Relaxed surfaces of BC4Al3Si (R3m)

Miller indices refer to the conventional cell with roughly a = 3.3 Å, c = 31.0 Å. A slab's termination, or an adsorbate's site, needn't be the most stable one. Unless it was free, the lattice is the bulk crystal's, which may come from another functional.

A (0001) slab (6 Al, 2 B, 8 C and 2 Si atoms), relaxed in r2SCAN with the first 9 atoms held:
18
Lattice="3.3272 0 0 -1.6636 2.8814 0 0 0 32.7209" pbc="T T F"
C 1.664 0.96 12.935
Si 0 1.921 13.394
C 0 1.921 15.311
Al 1.664 0.96 15.36
Al 0 1.921 17.36
C 1.664 0.96 17.814
B 1.664 0.96 19.263
C 1.664 0.96 20.68
Al 0 0 21.251
Al 0 0 7.188
C 0 1.921 7.343
B 0 1.921 8.837
C 0 1.921 10.255
Al 1.664 0.96 10.864
C 0 0 23.306
Si 1.664 0.96 23.834
C 1.664 0.96 25.737
Al 0 0 25.879

A (11-20) slab (21 Al, 7 B, 28 C and 7 Si atoms), relaxed in r2SCAN:
63
Lattice="5.7628 0 0 1.9209 10.4005 0 0 0 23.9015" pbc="T T F"
C 1.907 8.627 6.66
B 2.021 10.115 6.732
C 5.698 6.349 6.913
Al 1.924 6.493 6.886
Al 5.812 8.271 6.901
C 5.906 1.092 7.049
C 1.849 4.097 7.209
Al 1.738 2.119 7.272
Si 5.903 4.651 7.386
Al 2.787 8.523 8.451
C 4.768 8.916 8.461
B 4.801 10.37 8.511
C 2.944 1.382 8.631
Al 4.865 1.897 8.582
C 2.858 6.462 8.601
Al 4.747 6.63 8.614
C 4.768 4.015 8.725
Si 2.863 4.566 8.713
C 1.901 8.957 10.22
B 0.026 0.01 10.263
C 5.82 1.424 10.309
Al 1.965 2.023 10.311
C 1.92 4.095 10.345
Si 5.773 4.558 10.32
C 5.737 6.494 10.275
Al 1.905 6.646 10.269
Al 5.717 8.538 10.262
B 2.909 0.079 11.951
C 2.951 1.487 11.951
Al 4.859 2.042 11.951
C 4.799 4.141 11.951
Si 2.844 4.579 11.951
C 2.856 6.509 11.951
Al 4.782 6.456 11.951
Al 2.872 8.548 11.951
C 4.784 9.035 11.951
B 0.026 0.01 13.639
C 5.82 1.424 13.593
Al 1.965 2.023 13.59
C 1.92 4.095 13.557
Si 5.773 4.558 13.582
C 5.737 6.494 13.627
Al 1.905 6.646 13.633
Al 5.717 8.538 13.639
C 1.901 8.957 13.681
C 4.768 4.015 15.177
Si 2.863 4.566 15.188
C 2.944 1.382 15.271
Al 4.865 1.897 15.32
C 2.858 6.462 15.3
Al 4.747 6.63 15.288
C 4.768 8.916 15.44
B 4.801 10.37 15.39
Al 2.787 8.523 15.45
Si 5.903 4.651 16.516
Al 1.738 2.119 16.63
C 1.849 4.097 16.693
C 5.906 1.092 16.853
C 5.698 6.349 16.988
Al 1.924 6.493 17.015
Al 5.812 8.271 17.001
C 1.907 8.627 17.242
B 2.021 10.115 17.169

A (10-11) slab (12 Al, 4 B, 16 C and 4 Si atoms), relaxed in r2SCAN with the first 18 atoms held:
36
Lattice="3.3272 0 0 -1.6636 10.4448 0 0 0 24.0827" pbc="T T F"
Al 1.664 8.712 9.829
C 1.664 6.671 10.018
Si 1.664 4.762 10.194
C 1.664 1.661 10.48
B 1.664 0.25 10.611
C 0 9.252 10.744
Al 0 6.808 10.97
C 0 4.393 11.193
Al 0 2.318 11.384
Al 0 8.977 12.698
C 0 6.936 12.887
Si 0 5.027 13.063
C 0 1.926 13.35
B 0 0.515 13.48
C 1.664 9.517 13.613
Al 1.664 7.073 13.839
C 1.664 4.658 14.062
Al 1.664 2.583 14.253
Al 0 8.177 6.896
C 0 6.247 7.121
C 1.663 8.859 7.599
B 1.664 10.362 7.621
C 0 1.296 7.717
Si 0 4.55 7.661
Al 1.664 6.554 8.081
C 1.664 4.053 8.404
Al 1.664 1.925 8.506
Al 1.663 9.272 15.629
C 1.663 7.24 15.762
Si 1.664 5.349 15.903
C 1.664 2.06 16.333
B 1.664 0.601 16.565
C 0 9.616 16.619
C 0 4.967 16.688
Al 0 7.445 16.679
Al 0 3.014 16.789

A (10-14) slab (12 Al, 4 B, 16 C and 4 Si atoms), relaxed in r2SCAN with the first 14 atoms held:
36
Lattice="3.3272 0 0 0 11.0874 0 0 0 24.7126" pbc="T T F"
Al 0 3.182 10.366
C 0 8.031 10.622
C 1.664 10.712 10.656
Si 0 6.233 11.287
Al 1.664 8.411 11.506
C 1.664 6.135 12.347
C 0 3.312 12.366
Al 1.664 10.952 12.615
B 0 1.982 12.857
Al 1.664 4.18 13.069
C 1.664 9.03 13.325
C 0 0.624 13.359
Si 1.664 7.232 13.99
Al 0 9.409 14.209
C 0 1.404 7.082
B 0 0.036 7.321
Al 1.664 8.758 7.34
C 0 9.683 7.723
Al 1.664 1.994 7.781
C 1.664 6.932 7.923
Si 1.664 5.242 8.657
Al 0 7.201 8.845
C 1.664 2.339 9.737
C 0 5.146 9.704
Al 0 9.924 9.798
B 1.664 0.987 10.179
C 0 7.073 15.005
C 1.664 4.169 15.236
Al 0 0.888 15.365
Al 0 5.135 15.468
B 1.664 2.809 15.837
C 0 10.065 15.977
C 1.664 1.465 16.28
Si 0 8.273 16.658
Al 1.664 10.48 16.88
C 1.664 8.463 17.426
